Relaxed structures from a DFT study of interstitial O in amorphous In-Ga oxide (In:Ga = 3:1)

They can include metastable forms and reference structures, such as a clean host or a free molecule. Learned potentials proposed many of the starting structures, and made any amorphous part.

A periodic cell (Ga18In54O109), relaxed in r2SCAN:
181
Lattice="13.2457 0 0 0 13.2457 0 0 0 13.2457" pbc="T T T"
In 3.648 8.282 0.048
O 5.59 11.847 0.045
O 10.012 4.981 0.12
O 1.888 11.317 0.302
In 13.062 11.316 0.292
O 6.508 1.223 0.398
Ga 7.191 8.472 0.378
O 3.503 0.252 0.487
In 12.049 5.019 0.568
In 12.85 1.706 0.748
O 11.436 10.009 0.76
O 3.496 6.201 0.912
O 6.498 3.815 1.026
O 3.678 3.298 1.069
In 8.123 5.202 1.106
O 11.854 13.107 1.064
In 9.72 0.401 1.206
O 9.047 2.445 1.409
O 0.993 5.202 1.463
In 12.238 8.169 1.734
In 5.292 13.145 1.699
In 9.376 10.12 1.806
O 8.57 12.069 1.826
O 1.035 8.511 1.898
Ga 7.242 2.321 1.991
O 12.185 3.354 1.962
O 3.962 8.818 2.024
In 2.134 12.54 1.967
O 1.129 1.144 2.05
In 4.828 4.93 2.059
O 7.415 9.081 2.082
O 11.861 6.155 2.379
O 6.624 6.073 2.473
O 0.281 11.478 2.523
In 2.863 2.277 2.648
In 2.102 6.863 2.565
O 10.341 8.381 2.785
O 9.371 4.948 2.967
O 6.672 0.867 3.08
Ga 0.153 4.439 3.105
Ga 4.489 10.158 3.1
O 5.645 11.566 3.061
O 3.627 0.421 3.175
In 10.377 3.014 3.219
In 11.932 12.64 3.217
O 10.393 0.876 3.265
Ga 10.338 6.511 3.439
O 10.623 11.023 3.506
O 2.909 11.12 3.515
O 4.359 3.43 3.648
O 3.691 6.003 3.624
O 7.217 3.297 3.692
In 1.102 9.895 3.683
In 7.591 12.172 3.687
O 1.546 3.287 3.827
In 7.025 8.402 3.961
O 0.93 5.844 4.085
O 12.644 8.651 4.1
In 7.532 5.273 4.211
Ga 11.011 9.433 4.301
O 12.281 3.576 4.396
O 8.68 7.136 4.355
O 7.925 10.244 4.552
In 5.705 2.249 4.729
O 5.135 9.301 4.684
O 2.119 8.433 4.816
O 12.53 0.36 4.968
In 3.4 12.615 5.029
In 2.954 4.47 5.059
In 3.997 7.474 5.104
O 11.124 6.277 5.202
O 6.071 6.809 5.229
In 0.438 2.135 5.305
O 9.845 2.89 5.313
In 0.091 7.019 5.508
O 5.166 0.38 5.61
O 0.848 10.919 5.629
O 8.52 12.82 5.578
In 10.459 0.869 5.934
O 1.975 0.663 5.965
O 10.326 9.194 5.963
In 11.504 4.264 6.131
O 4.439 3.33 6.303
O 8.108 5.325 6.306
O 2.851 6.126 6.303
In 9.515 7.222 6.298
In 8.78 10.686 6.366
O 1.644 3.461 6.47
O 6.832 2.396 6.601
O 3.454 11.215 6.64
In 0.087 12.52 6.648
In 6.863 0.182 6.785
In 1.971 9.509 6.751
In 5.205 10.034 6.824
O 12.143 2.172 6.899
Ga 6.75 6.487 6.943
O 11.193 12.331 6.944
O 0.261 8.357 7.04
In 8.669 3.35 7.063
O 3.92 8.427 7.119
O 12.984 5.463 7.157
In 3.187 1.945 7.295
O 6.816 11.205 7.27
O 7.693 8.015 7.359
Ga 5.81 3.662 7.738
O 9.441 1.483 7.778
O 10.411 4.292 7.893
O 5.507 5.551 7.873
Ga 0.993 4.291 8.043
In 3.627 6.514 8.161
O 10.346 7.356 8.211
In 11.955 8.678 8.31
O 9.414 10.342 8.316
O 4.006 0.448 8.495
O 1.564 2.412 8.606
Ga 10.707 11.624 8.585
O 0.927 12.505 8.564
In 3.047 11.92 8.695
O 6.79 0.227 8.812
In 11.254 2.375 8.835
O 7.477 3.849 8.761
O 4.717 2.833 8.946
O 2.394 5.08 9.043
In 11.566 5.695 9.048
O 4.729 10.482 9.022
O 12.153 10.556 9.041
O 2.115 9.796 9.056
In 8.672 8.408 9.28
O 12.818 3.996 9.37
In 6.5 11.475 9.58
O 12.722 7.308 9.704
O 10.162 12.935 9.713
In 8.494 1.011 9.812
Ga 5.158 1.145 9.881
O 4.346 7.522 9.874
O 1.857 2.33 10.031
Ga 3.709 9.238 10
Ga 8.447 4.61 10.136
O 9.613 2.74 10.228
O 7.8 6.569 10.157
In 0.599 10.785 10.262
O 12.198 1.319 10.354
In 3.588 3.957 10.374
O 7.508 9.798 10.356
In 0.836 0.476 10.464
O 10.16 5.319 10.543
O 2.263 12.154 10.721
O 5.089 12.705 10.843
O 10.077 8.523 10.94
O 6.787 1.533 10.991
In 5.958 6.741 11.072
O 7.798 12.323 11.239
In 0.24 3.45 11.268
Ga 11.095 13.033 11.32
O 4.354 2.175 11.412
O 5.186 4.867 11.38
In 0.138 7.447 11.625
Ga 8.615 10.7 11.591
O 12.821 12.297 11.603
O 3.553 9.738 11.744
O 10.402 11.166 11.711
O 13.056 9.571 11.782
O 7.979 4.098 11.901
O 2.253 4.047 12.019
In 9.783 6.723 12.015
Ga 11.168 9.48 12.138
O 0.03 5.409 12.163
Ga 6.439 13.168 12.204
In 9.83 3.032 12.323
In 6.146 3.119 12.268
O 2.053 7.229 12.333
In 3.645 11.783 12.324
O 9.982 0.844 12.418
O 0.97 1.597 12.368
O 11.917 3.082 12.637
O 5.676 8.029 12.688
In 2.918 2.071 12.86
O 11.615 7.551 12.952
Ga 2.021 5.503 13.122
O 8.528 9.695 13.115
O 8.104 6.922 13.206

A periodic cell (Ga18In54O109), relaxed in HSE06:
181
Lattice="13.2457 0 0 0 13.2457 0 0 0 13.2457" pbc="T T T"
O 5.551 11.854 0.037
O 10.022 4.953 0.102
In 3.672 8.271 0.054
In 13.044 11.346 0.307
O 1.857 11.351 0.306
O 6.489 1.213 0.376
Ga 7.211 8.443 0.385
O 3.491 0.256 0.488
In 12.044 5.001 0.592
In 12.861 1.712 0.746
O 11.453 10.012 0.741
O 3.497 6.201 0.931
O 6.498 3.797 1.004
O 3.648 3.302 1.089
In 8.128 5.171 1.091
O 11.875 13.12 1.076
In 9.736 0.407 1.215
O 9.04 2.431 1.428
O 1.004 5.191 1.495
In 12.229 8.178 1.72
In 5.278 13.149 1.685
In 9.372 10.126 1.795
O 8.593 12.078 1.842
O 1.014 8.495 1.938
O 1.142 1.161 2.032
Ga 7.236 2.318 1.986
O 12.194 3.353 1.97
O 3.957 8.856 2.002
In 2.125 12.55 1.974
In 4.821 4.922 2.065
O 7.435 9.049 2.087
O 11.838 6.18 2.351
O 6.624 6.023 2.453
O 0.287 11.492 2.548
In 2.081 6.848 2.581
In 2.861 2.278 2.665
O 10.347 8.398 2.773
O 9.379 4.941 2.955
O 5.642 11.57 3.031
O 6.657 0.867 3.059
Ga 0.174 4.419 3.124
Ga 4.477 10.172 3.102
O 3.613 0.422 3.173
O 10.427 0.887 3.245
In 10.383 3.008 3.224
In 11.94 12.65 3.232
Ga 10.33 6.519 3.428
O 10.642 11.031 3.476
O 2.902 11.137 3.53
O 3.675 6.003 3.628
O 7.203 3.296 3.689
O 4.359 3.428 3.659
In 1.097 9.898 3.696
In 7.572 12.184 3.674
O 1.557 3.28 3.857
In 7.036 8.425 3.975
O 0.901 5.852 4.099
O 12.636 8.668 4.129
In 7.544 5.273 4.186
O 8.684 7.135 4.346
Ga 11.002 9.448 4.284
O 12.287 3.568 4.405
O 7.899 10.268 4.54
In 5.711 2.253 4.735
O 5.128 9.31 4.679
O 2.13 8.448 4.819
O 12.541 0.366 4.987
In 3.401 12.635 5.032
In 2.976 4.46 5.076
In 4.001 7.481 5.095
O 11.118 6.276 5.196
O 6.084 6.84 5.214
In 0.443 2.141 5.336
O 9.859 2.87 5.315
In 0.043 7.029 5.497
O 5.188 0.368 5.581
O 8.505 12.813 5.578
O 0.832 10.903 5.653
O 10.269 9.211 5.914
O 1.984 0.673 5.974
In 10.481 0.879 5.969
In 11.509 4.261 6.131
O 4.44 3.299 6.31
O 8.106 5.301 6.266
O 2.914 6.115 6.298
In 9.531 7.244 6.288
In 8.741 10.685 6.355
O 1.653 3.469 6.486
O 6.837 2.388 6.609
O 3.432 11.235 6.644
In 1.965 9.502 6.748
In 0.093 12.509 6.656
In 6.855 0.17 6.778
In 5.162 10.055 6.817
O 12.148 2.191 6.912
Ga 6.769 6.467 6.913
O 0.276 8.328 7.049
O 11.217 12.361 6.969
In 8.673 3.348 7.054
O 3.907 8.44 7.116
O 12.975 5.452 7.165
In 3.174 1.954 7.311
O 6.785 11.187 7.255
O 7.736 7.965 7.363
Ga 5.816 3.653 7.742
O 9.455 1.498 7.781
O 5.519 5.546 7.844
O 10.415 4.289 7.88
Ga 0.995 4.301 8.055
In 3.652 6.513 8.153
O 10.388 7.374 8.195
O 9.397 10.344 8.282
In 12.024 8.641 8.373
O 3.998 0.456 8.494
O 1.574 2.434 8.629
Ga 10.695 11.606 8.575
O 0.926 12.512 8.57
O 7.492 3.868 8.746
In 3.035 11.934 8.701
O 6.804 0.2 8.797
In 11.259 2.382 8.841
O 4.721 2.837 8.955
O 2.416 5.082 9.039
In 11.552 5.679 9.042
O 4.712 10.5 9.028
O 12.145 10.54 9.037
O 2.104 9.811 9.063
In 8.69 8.406 9.273
O 12.819 3.997 9.397
In 6.491 11.472 9.582
O 12.736 7.249 9.736
O 10.114 12.893 9.716
In 8.489 1.013 9.789
Ga 5.149 1.145 9.883
O 4.338 7.537 9.861
O 1.834 2.329 10.026
Ga 3.695 9.253 10.002
Ga 8.418 4.646 10.137
O 9.625 2.716 10.223
O 7.774 6.581 10.156
O 12.173 1.262 10.321
O 7.526 9.805 10.328
In 0.587 10.807 10.256
In 3.595 3.961 10.379
In 0.821 0.482 10.488
O 10.134 5.338 10.525
O 2.249 12.163 10.726
O 5.076 12.71 10.837
O 10.074 8.509 10.94
O 6.78 1.529 10.961
In 5.935 6.747 11.052
In 0.266 3.485 11.289
O 7.769 12.305 11.252
Ga 11.079 13.03 11.301
O 4.353 2.188 11.419
O 5.205 4.863 11.352
In 0.152 7.443 11.647
Ga 8.605 10.695 11.591
O 12.807 12.291 11.609
O 13.053 9.555 11.734
O 10.391 11.154 11.708
O 3.568 9.733 11.754
O 7.99 4.077 11.888
O 2.266 4.066 12.02
In 9.809 6.718 12.025
Ga 11.18 9.482 12.117
In 6.161 3.11 12.248
O 0.042 5.414 12.217
Ga 6.416 13.16 12.198
In 9.851 3.023 12.293
In 3.622 11.78 12.33
O 10.006 0.846 12.436
O 0.979 1.624 12.364
O 2.054 7.233 12.367
O 11.935 3.077 12.63
O 5.695 7.992 12.694
In 2.927 2.077 12.869
O 11.622 7.565 12.94
Ga 2.025 5.504 13.148
O 8.513 9.698 13.119
O 8.156 6.91 13.235

A periodic cell (Ga18In54O109, charge -1, net moment 1 μB), relaxed in r2SCAN:
181
Lattice="13.2457 0 0 0 13.2457 0 0 0 13.2457" pbc="T T T"
O 5.629 11.903 0.013
O 10.043 4.967 0.099
O 8.276 6.991 0.072
In 3.738 8.252 0.12
O 1.868 11.36 0.227
In 13.031 11.361 0.231
O 3.515 0.249 0.446
O 6.519 1.275 0.364
Ga 7.23 8.472 0.38
In 12.097 5.071 0.526
In 12.856 1.755 0.654
O 11.38 10.059 0.758
O 6.488 3.849 1.015
O 3.467 6.181 0.954
O 11.846 13.18 1.045
O 3.695 3.292 1.095
In 8.131 5.206 1.076
In 9.707 0.436 1.198
O 9.046 2.475 1.402
O 0.98 5.164 1.456
In 12.195 8.21 1.673
In 5.301 13.168 1.658
O 1.012 8.505 1.836
In 9.339 10.178 1.79
O 8.543 12.126 1.843
O 1.181 1.242 1.92
O 12.182 3.371 1.942
In 2.134 12.585 1.899
Ga 7.235 2.354 1.968
In 4.82 4.943 2.082
O 3.95 8.777 2.098
O 7.39 9.125 2.075
O 11.801 6.215 2.314
O 0.268 11.544 2.435
O 6.608 6.095 2.464
In 2.076 6.872 2.586
In 2.853 2.332 2.695
O 10.291 8.434 2.763
O 9.347 4.968 2.942
O 6.67 0.891 3.026
O 5.625 11.562 2.997
O 3.63 0.464 3.126
Ga 0.16 4.411 3.106
Ga 4.458 10.175 3.112
In 10.375 3.041 3.194
In 11.928 12.68 3.197
O 10.376 0.905 3.278
Ga 10.284 6.56 3.378
O 2.887 11.169 3.443
In 1.091 9.924 3.543
O 10.604 11.083 3.491
O 7.198 3.303 3.687
O 4.375 3.442 3.693
O 3.639 5.957 3.66
In 7.521 12.209 3.706
In 6.986 8.424 3.942
O 1.563 3.312 3.955
O 0.846 5.872 4.046
O 12.611 8.708 4.011
In 7.515 5.283 4.191
O 8.642 7.163 4.332
Ga 10.981 9.484 4.261
O 12.283 3.571 4.399
O 7.864 10.277 4.564
In 5.697 2.21 4.722
O 2.108 8.436 4.683
O 5.105 9.301 4.684
O 12.521 0.391 4.954
In 3.425 12.703 4.986
O 11.065 6.295 5.146
In 3.963 7.454 5.094
In 3.003 4.407 5.18
O 6.044 6.817 5.22
O 9.814 2.928 5.293
O 5.35 0.237 5.415
In 0.425 2.15 5.39
In 13.19 7.056 5.405
O 0.785 10.984 5.451
O 8.504 12.828 5.592
O 2.044 0.79 5.9
In 10.426 0.881 5.9
O 10.29 9.231 5.919
In 11.45 4.28 6.105
O 8.102 5.34 6.279
O 2.822 6.1 6.338
In 9.485 7.266 6.272
O 4.316 3.178 6.377
In 8.748 10.709 6.366
In 1.899 9.55 6.547
O 3.47 11.254 6.499
O 6.792 2.408 6.587
In 0.053 12.497 6.605
In 6.843 0.177 6.81
O 1.564 3.418 6.762
In 5.142 10.032 6.81
O 12.08 2.197 6.883
Ga 6.73 6.471 6.93
O 0.178 8.394 6.904
O 11.17 12.337 6.923
In 8.629 3.364 7.051
O 12.9 5.562 7.1
O 3.824 8.448 7.072
O 6.761 11.171 7.314
O 7.668 8.001 7.362
In 2.919 1.964 7.612
Ga 5.744 3.637 7.704
O 9.405 1.498 7.753
O 5.447 5.528 7.797
O 10.38 4.309 7.883
Ga 0.94 4.571 8.061
In 3.624 6.6 8.19
O 10.339 7.428 8.178
In 11.999 8.741 8.296
O 9.39 10.381 8.312
O 1.033 13.025 8.332
O 4.098 0.427 8.396
O 1.629 10.359 8.453
Ga 10.697 11.65 8.582
In 2.994 11.97 8.563
O 7.445 3.898 8.73
O 6.8 0.205 8.82
In 11.211 2.384 8.814
O 4.75 2.822 8.981
In 11.49 5.745 9.022
O 4.564 10.444 9.042
O 2.354 5.216 9.091
O 12.143 10.621 9.076
O 12.833 4.072 9.306
In 8.65 8.428 9.272
O 1.939 2.405 9.579
In 6.404 11.442 9.566
O 12.638 7.335 9.699
O 10.223 13.012 9.684
In 8.489 0.984 9.825
O 4.528 7.547 9.841
Ga 5.166 1.139 9.864
Ga 8.428 4.604 10.125
O 1.903 8.92 10.086
O 9.569 2.752 10.209
O 7.828 6.566 10.178
Ga 3.748 9.181 10.194
In 0.919 0.626 10.3
O 12.23 1.433 10.336
In 3.498 3.87 10.326
O 7.475 9.818 10.344
In 0.628 10.758 10.319
O 10.157 5.296 10.544
O 2.248 12.161 10.617
O 5.09 12.702 10.813
O 10.022 8.561 10.94
O 6.779 1.552 10.971
In 5.974 6.65 11.075
In 0.287 3.492 11.175
O 7.813 12.36 11.193
O 5.117 4.814 11.344
Ga 11.139 13.081 11.299
O 4.325 2.124 11.416
In 0.3 7.567 11.51
Ga 8.61 10.731 11.555
O 12.856 12.378 11.551
O 10.4 11.2 11.682
O 7.953 4.13 11.902
O 13.008 9.637 11.859
O 3.908 9.776 11.911
O 2.246 4.041 12.018
In 9.834 6.732 11.998
O 0.112 5.502 12.124
Ga 11.137 9.492 12.138
O 0.987 1.639 12.247
Ga 6.459 13.199 12.177
In 6.111 3.125 12.254
In 9.859 3.076 12.289
In 3.647 11.825 12.275
O 10.018 0.894 12.403
O 2.144 7.264 12.356
O 11.969 3.169 12.579
O 5.74 7.836 12.773
In 2.9 2.085 12.884
O 11.645 7.585 12.888
Ga 2.001 5.525 13.102
O 8.484 9.765 13.099

A periodic cell (Ga18In54O109, charge -1, net moment 1 μB), relaxed in HSE06:
181
Lattice="13.2457 0 0 0 13.2457 0 0 0 13.2457" pbc="T T T"
O 5.59 11.911 0.011
O 10.046 4.946 0.087
O 8.275 6.959 0.065
In 3.742 8.255 0.119
O 1.844 11.387 0.231
In 13.017 11.376 0.236
O 6.499 1.267 0.35
O 3.5 0.257 0.442
Ga 7.24 8.444 0.386
In 12.864 1.754 0.648
In 12.087 5.047 0.559
O 11.391 10.06 0.751
O 6.49 3.832 0.994
O 3.47 6.188 0.964
O 3.664 3.3 1.107
In 8.134 5.178 1.069
O 11.869 13.188 1.056
In 9.73 0.44 1.204
O 9.039 2.458 1.426
O 0.99 5.16 1.486
In 12.19 8.216 1.673
In 5.284 13.173 1.65
In 9.343 10.177 1.777
O 8.573 12.128 1.849
O 1.195 1.257 1.896
O 0.993 8.494 1.876
In 2.124 12.594 1.901
Ga 7.228 2.347 1.965
O 12.191 3.366 1.953
In 4.813 4.937 2.082
O 3.948 8.815 2.073
O 7.417 9.088 2.081
O 11.783 6.233 2.297
O 6.609 6.046 2.447
O 0.274 11.553 2.454
In 2.061 6.862 2.596
In 2.85 2.333 2.704
O 10.299 8.442 2.757
O 9.356 4.961 2.936
O 6.656 0.888 3.013
O 5.625 11.572 2.982
O 3.611 0.466 3.121
Ga 0.18 4.396 3.127
Ga 4.449 10.191 3.112
In 10.382 3.031 3.201
In 11.936 12.684 3.21
O 10.408 0.91 3.26
Ga 10.28 6.563 3.378
O 10.624 11.086 3.468
O 2.88 11.185 3.452
In 1.087 9.929 3.562
O 7.184 3.305 3.684
O 4.372 3.442 3.696
O 3.632 5.967 3.658
In 7.518 12.217 3.685
O 1.576 3.309 3.977
In 7.004 8.449 3.961
O 12.606 8.716 4.037
O 0.826 5.881 4.057
In 7.527 5.285 4.171
O 8.647 7.161 4.331
Ga 10.976 9.493 4.251
O 12.294 3.562 4.411
O 7.849 10.301 4.554
In 5.702 2.228 4.73
O 2.124 8.461 4.693
O 5.105 9.312 4.676
O 12.527 0.393 4.972
In 3.421 12.722 4.987
O 11.063 6.29 5.15
In 3.97 7.467 5.085
In 3.023 4.407 5.185
O 6.058 6.848 5.209
O 9.834 2.908 5.296
O 5.332 0.27 5.423
In 0.435 2.15 5.416
In 13.162 7.057 5.406
O 0.769 10.97 5.475
O 8.489 12.826 5.59
O 2.057 0.806 5.907
In 10.444 0.887 5.934
O 10.242 9.244 5.88
In 11.463 4.272 6.109
O 8.1 5.316 6.245
O 2.877 6.097 6.326
In 9.506 7.284 6.27
O 4.33 3.184 6.379
In 8.718 10.713 6.356
O 3.453 11.277 6.5
O 6.801 2.406 6.593
In 1.891 9.546 6.557
In 0.046 12.484 6.614
In 6.832 0.171 6.798
O 1.577 3.419 6.772
In 5.106 10.055 6.8
O 12.089 2.21 6.897
Ga 6.751 6.459 6.903
O 0.191 8.365 6.914
O 11.18 12.353 6.945
In 8.637 3.363 7.045
O 12.901 5.541 7.117
O 3.825 8.456 7.068
O 6.734 11.161 7.296
O 7.715 7.955 7.37
In 2.94 1.978 7.609
Ga 5.758 3.639 7.71
O 9.419 1.51 7.755
O 5.467 5.532 7.781
O 10.39 4.305 7.875
Ga 0.944 4.555 8.082
In 3.649 6.595 8.176
O 10.385 7.441 8.169
O 9.371 10.38 8.283
O 1.015 13.011 8.337
O 4.074 0.433 8.415
In 12.071 8.701 8.353
O 1.635 10.348 8.463
Ga 10.685 11.625 8.579
In 2.972 11.977 8.565
O 7.464 3.914 8.717
O 6.809 0.183 8.802
In 11.211 2.388 8.818
O 4.758 2.825 8.981
In 11.485 5.732 9.02
O 4.557 10.463 9.043
O 2.381 5.211 9.073
O 12.132 10.595 9.078
O 12.84 4.068 9.341
In 8.669 8.428 9.27
O 1.948 2.413 9.565
In 6.399 11.443 9.562
O 12.663 7.282 9.735
O 10.176 12.967 9.693
In 8.481 0.98 9.81
O 4.508 7.553 9.839
Ga 5.152 1.137 9.869
Ga 8.406 4.636 10.126
O 1.9 8.956 10.071
O 9.58 2.727 10.204
O 7.802 6.575 10.177
Ga 3.744 9.197 10.187
In 0.915 0.651 10.283
O 12.206 1.378 10.306
In 3.505 3.872 10.325
O 7.493 9.831 10.319
In 0.615 10.784 10.32
O 10.137 5.312 10.53
O 2.229 12.179 10.618
O 5.08 12.703 10.81
O 6.769 1.545 10.948
O 10.024 8.537 10.941
In 5.954 6.661 11.066
In 0.304 3.531 11.208
O 7.788 12.354 11.209
O 5.139 4.81 11.317
Ga 11.136 13.091 11.278
O 4.323 2.139 11.422
In 0.275 7.562 11.56
Ga 8.595 10.733 11.562
O 12.841 12.373 11.561
O 10.383 11.189 11.686
O 13 9.632 11.836
O 7.966 4.103 11.887
O 3.883 9.777 11.911
O 2.257 4.069 12.014
In 9.846 6.725 12.009
Ga 11.134 9.499 12.127
O 0.993 1.674 12.228
In 6.125 3.119 12.235
O 0.104 5.5 12.181
Ga 6.435 13.194 12.175
In 9.873 3.068 12.261
In 3.626 11.825 12.276
O 10.042 0.898 12.42
O 2.119 7.275 12.393
O 11.977 3.159 12.579
O 5.743 7.84 12.764
In 2.904 2.093 12.886
O 11.638 7.598 12.891
Ga 2.003 5.532 13.127
O 8.475 9.754 13.101

A periodic cell (Ga18In54O109, charge -2), relaxed in r2SCAN:
181
Lattice="13.2457 0 0 0 13.2457 0 0 0 13.2457" pbc="T T T"
O 8.222 6.94 0.049
O 5.614 11.882 0.011
O 10.054 4.946 0.104
In 3.758 8.283 0.147
In 13.036 11.346 0.194
O 1.875 11.352 0.195
O 3.517 0.239 0.407
O 6.527 1.255 0.369
Ga 7.236 8.453 0.398
In 12.124 5.126 0.474
In 12.86 1.774 0.631
O 11.411 10.045 0.769
O 6.499 3.825 1.034
O 3.483 6.184 1.013
O 3.711 3.267 1.146
In 8.143 5.171 1.085
O 11.88 13.187 1.051
In 9.75 0.424 1.211
O 9.057 2.451 1.441
O 0.969 5.186 1.447
In 12.207 8.196 1.667
In 5.311 13.153 1.651
O 1.033 8.487 1.829
In 9.369 10.166 1.783
O 1.193 1.245 1.908
O 12.178 3.383 1.902
O 8.574 12.114 1.852
In 2.141 12.584 1.861
Ga 7.247 2.331 1.987
In 4.819 4.92 2.119
O 3.987 8.759 2.125
O 7.406 9.099 2.09
O 11.81 6.194 2.32
O 0.29 11.537 2.394
O 6.606 6.075 2.48
In 2.084 6.861 2.614
In 2.843 2.314 2.744
O 10.297 8.421 2.774
O 6.691 0.868 3.03
O 9.348 4.956 2.95
O 5.657 11.547 2.994
O 3.675 0.45 3.067
Ga 0.135 4.426 3.089
Ga 4.483 10.172 3.12
In 10.391 3.023 3.197
In 11.986 12.665 3.23
O 10.43 0.884 3.294
Ga 10.292 6.549 3.379
O 2.911 11.165 3.399
In 1.106 9.92 3.515
O 10.633 11.076 3.501
O 7.185 3.286 3.707
O 4.371 3.424 3.736
O 3.635 5.938 3.704
In 7.544 12.202 3.716
In 6.968 8.396 3.946
O 1.545 3.338 3.954
O 0.828 5.875 4.048
O 12.621 8.694 4.005
In 7.518 5.263 4.199
O 8.634 7.146 4.335
Ga 10.995 9.473 4.268
O 12.268 3.559 4.376
O 7.852 10.252 4.56
In 5.694 2.189 4.749
O 2.085 8.432 4.698
O 5.094 9.294 4.706
In 3.462 12.695 4.929
O 12.547 0.345 5.025
O 11.066 6.29 5.148
In 3.931 7.458 5.121
In 2.999 4.381 5.218
O 6.019 6.814 5.237
O 9.813 2.905 5.296
O 0.79 11.028 5.334
O 5.402 0.192 5.39
In 0.431 2.123 5.382
In 13.212 7.07 5.418
O 8.534 12.782 5.624
O 2.176 0.901 5.704
In 10.49 0.854 5.932
O 10.294 9.21 5.925
In 11.456 4.276 6.097
O 8.081 5.322 6.285
In 9.473 7.241 6.269
O 4.308 3.162 6.418
O 2.8 6.091 6.361
In 8.7 10.652 6.371
O 3.476 11.277 6.473
O 6.788 2.378 6.609
In 1.843 9.632 6.555
In 0.159 12.414 6.734
In 6.856 0.151 6.826
O 1.548 3.419 6.781
In 5.103 10.025 6.825
O 12.082 2.242 6.869
Ga 6.712 6.456 6.94
O 0.165 8.424 6.915
O 11.279 12.349 7.034
In 8.63 3.336 7.051
O 12.896 5.57 7.102
O 3.731 8.484 7.092
O 6.73 11.139 7.336
O 7.651 7.992 7.356
In 2.814 1.902 7.63
Ga 5.718 3.624 7.712
O 9.429 1.475 7.757
O 5.421 5.531 7.816
O 10.368 4.31 7.871
Ga 0.929 4.58 8.075
O 1.22 10.925 8.113
O 1.233 0.325 8.175
In 3.591 6.618 8.205
O 10.301 7.397 8.179
In 11.949 8.717 8.281
O 9.358 10.348 8.297
O 4.146 0.459 8.384
In 2.977 12.035 8.516
Ga 10.666 11.607 8.609
O 7.439 3.89 8.723
O 6.819 0.168 8.834
In 11.226 2.389 8.809
O 4.762 2.844 9.031
In 11.459 5.726 9.034
O 4.469 10.464 9.042
O 2.309 5.265 9.139
O 12.004 10.513 9.225
O 12.806 4.059 9.311
In 8.626 8.412 9.274
In 6.364 11.419 9.587
O 1.92 2.533 9.697
O 12.596 7.317 9.687
O 10.139 12.922 9.732
In 8.492 0.968 9.834
O 4.504 7.573 9.837
Ga 5.173 1.156 9.875
O 1.822 8.934 9.966
Ga 8.392 4.608 10.128
O 9.577 2.737 10.192
O 7.789 6.556 10.163
Ga 3.632 9.169 10.195
In 0.627 10.703 10.233
In 0.916 0.662 10.292
O 12.182 1.318 10.286
In 3.523 3.906 10.354
O 7.458 9.805 10.352
O 2.215 12.168 10.54
O 10.123 5.286 10.554
O 5.077 12.708 10.816
O 9.987 8.554 10.942
O 6.785 1.536 10.976
In 5.948 6.687 11.082
In 0.389 3.572 11.167
O 7.8 12.325 11.224
In 0.548 7.625 11.307
Ga 11.148 13.053 11.288
O 4.34 2.134 11.447
O 5.143 4.832 11.372
O 12.869 12.344 11.522
Ga 8.626 10.702 11.565
O 10.412 11.168 11.744
O 7.964 4.098 11.905
O 13.04 9.587 11.853
O 3.871 9.783 11.897
In 9.819 6.729 12.011
O 2.303 4.066 12.083
O 0.182 5.59 12.088
Ga 11.176 9.431 12.13
O 0.995 1.65 12.242
In 3.627 11.829 12.24
Ga 6.457 13.179 12.187
In 6.123 3.112 12.27
In 9.909 3.087 12.25
O 2.271 7.246 12.336
O 10.064 0.907 12.416
O 12.028 3.222 12.516
O 5.736 7.873 12.774
In 2.907 2.094 12.91
O 11.563 7.571 12.937
Ga 2.032 5.56 13.131
O 8.483 9.738 13.114
